Relaxed crystal structures

Cu3Ni(OH)6Cl2 (R-3m), relaxed in r2SCAN+U+rVV10:
{"group": "R-3m", "cell": {"a": 6.826, "c": 13.723}, "sites": [["Cu", "9d", 0.5, 0, 0.5], ["Ni", "3a", 0, 0, 0], ["O", "18h", 0.1267, 0.8733, 0.1044], ["H", "18h", 0.1316, 0.8684, 0.5919], ["Cl", "6c", 0, 0, 0.308]]}

CaCu3Sn4O12 (Im-3), relaxed in r2SCAN+U+rVV10:
{"group": "Im-3", "cell": {"a": 7.646}, "sites": [["Ca", "2a", 0, 0, 0], ["Cu", "6b", 0, 0.5, 0.5], ["Sn", "8c", 0.25, 0.25, 0.25], ["O", "24g", 0, 0.1713, 0.3074]]}

Sr2CuTeO6 (I4/m), relaxed in r2SCAN+U+rVV10:
{"group": "I4/m", "cell": {"a": 5.41, "c": 8.486}, "sites": [["Sr", "4d", 0, 0.5, 0.25], ["Cu", "2a", 0, 0, 0], ["Te", "2b", 0, 0, 0.5], ["O", "4e", 0, 0, 0.2745], ["O", "8h", 0.2019, 0.3039, 0]]}
